Relaxed surfaces of Ba2Ge (Pnma)

Miller indices refer to the conventional cell with roughly a = 8.4 Å, b = 5.5 Å, c = 10.0 Å. A slab's termination, or an adsorbate's site, needn't be the most stable one. Unless it was free, the lattice is the bulk crystal's, which may come from another functional.

A (001) slab (16 Ba and 8 Ge atoms), relaxed in r2SCAN:
24
Lattice="5.4428 0 0 0 8.4852 0 0 0 34.4945" pbc="T T F"
Ba 4.082 0.402 7.941
Ba 1.361 5.321 8.62
Ge 1.361 2.048 8.905
Ge 4.082 6.411 10.466
Ba 4.082 3.054 10.598
Ba 1.361 8.468 11.406
Ba 1.361 4.271 12.994
Ge 4.082 2.104 13.781
Ba 4.082 7.202 13.801
Ba 1.361 1.207 15.6
Ge 1.361 6.326 15.669
Ba 4.082 4.096 16.476
Ba 4.082 8.339 18.018
Ge 1.361 2.084 18.825
Ba 1.361 5.45 18.894
Ba 4.082 2.96 20.694
Ge 4.082 6.347 20.714
Ba 1.361 0.028 21.5
Ba 1.361 4.225 23.089
Ba 4.082 7.297 23.897
Ge 4.082 2.169 24.028
Ge 1.361 6.291 25.59
Ba 1.361 1.078 25.875
Ba 4.082 4.645 26.553

A (011) slab (24 Ba and 12 Ge atoms), relaxed in r2SCAN:
36
Lattice="8.4852 0 0 0 11.511 0 0 0 29.4354" pbc="T T F"
Ba 7.755 1.522 8.299
Ba 4.973 7.277 8.299
Ba 2.766 4.076 8.995
Ba 1.476 9.831 8.995
Ge 6.095 4.167 9.476
Ge 6.633 9.922 9.476
Ba 5.066 1.158 10.612
Ge 1.776 1.26 10.558
Ba 7.662 6.914 10.612
Ge 2.467 7.015 10.558
Ba 8.386 3.456 12.134
Ba 4.341 9.212 12.134
Ba 4.424 4.942 12.579
Ba 8.303 10.697 12.579
Ba 2.885 1.448 13.863
Ba 1.358 7.203 13.863
Ge 6.21 1.489 13.973
Ge 6.518 7.245 13.973
Ge 1.967 4.266 15.463
Ge 2.275 10.022 15.463
Ba 7.128 4.308 15.573
Ba 5.6 10.063 15.573
Ba 0.182 0.814 16.856
Ba 4.061 6.569 16.856
Ba 4.144 2.299 17.301
Ba 0.099 8.055 17.301
Ba 0.824 4.597 18.823
Ba 3.419 10.353 18.823
Ge 6.018 4.496 18.877
Ge 6.709 10.251 18.877
Ge 1.852 1.589 19.959
Ge 2.39 7.344 19.959
Ba 7.009 1.679 20.44
Ba 5.719 7.435 20.44
Ba 3.512 4.234 21.136
Ba 0.73 9.989 21.136

A (100) slab (16 Ba and 8 Ge atoms), relaxed in r2SCAN:
24
Lattice="5.4428 0 0 0 10.1429 0 0 0 32.477" pbc="T T F"
Ba 1.361 8.159 8.293
Ba 1.361 3.976 8.681
Ge 4.082 6.226 9.569
Ge 1.361 1.043 10.046
Ba 4.082 9.54 10.74
Ba 4.082 3.435 11.658
Ba 1.361 6.901 12.169
Ba 1.361 0.938 13.353
Ge 1.361 4.176 14.06
Ge 4.082 9.118 14.163
Ba 4.082 5.907 15.031
Ba 4.082 1.75 16.104
Ba 1.361 8.393 16.373
Ba 1.361 4.236 17.446
Ge 1.361 1.025 18.314
Ge 4.082 5.967 18.417
Ba 4.082 9.205 19.124
Ba 4.082 3.242 20.308
Ba 1.361 6.708 20.819
Ba 1.361 0.603 21.737
Ge 4.082 9.1 22.431
Ge 1.361 3.917 22.908
Ba 4.082 6.167 23.796
Ba 4.082 1.984 24.184

A (210) slab (32 Ba and 16 Ge atoms), relaxed in r2SCAN with the first 24 atoms held:
48
Lattice="10.1429 0 0 0 13.802 0 0 0 27.4996" pbc="T T F"
Ge 0.997 4.519 11.246
Ge 4.074 11.42 11.246
Ba 1.74 0.983 11.356
Ba 3.331 7.884 11.356
Ba 4.213 3.984 11.932
Ba 0.858 10.885 11.932
Ba 5.93 0.309 12.221
Ba 9.284 7.21 12.221
Ba 8.403 3.31 12.798
Ba 6.812 10.211 12.798
Ge 6.068 6.675 12.907
Ge 9.146 13.576 12.907
Ge 4.074 1.911 14.592
Ge 0.997 8.812 14.592
Ba 1.74 5.276 14.702
Ba 3.331 12.177 14.702
Ba 0.858 1.376 15.279
Ba 4.213 8.277 15.279
Ba 5.93 4.601 15.567
Ba 9.284 11.502 15.567
Ba 6.812 0.701 16.144
Ba 8.403 7.603 16.144
Ge 9.146 4.066 16.253
Ge 6.068 10.967 16.253
Ba 3.516 3.717 8.062
Ba 1.555 10.618 8.062
Ge 1.12 0.144 8.292
Ge 3.952 7.045 8.292
Ba 0.786 6.638 8.547
Ba 4.286 13.539 8.547
Ba 9.282 2.721 8.667
Ba 5.932 9.622 8.667
Ge 6.107 2.393 9.626
Ba 6.757 5.942 9.556
Ge 9.107 9.294 9.626
Ba 8.458 12.843 9.556
Ba 3.386 2.643 17.944
Ge 4.036 6.193 17.874
Ba 1.685 9.545 17.944
Ge 1.035 13.094 17.874
Ba 0.861 5.864 18.833
Ba 4.211 12.765 18.833
Ba 9.357 1.947 18.953
Ba 5.857 8.848 18.953
Ge 6.191 1.54 19.207
Ge 9.023 8.441 19.207
Ba 6.626 4.869 19.437
Ba 8.588 11.77 19.437
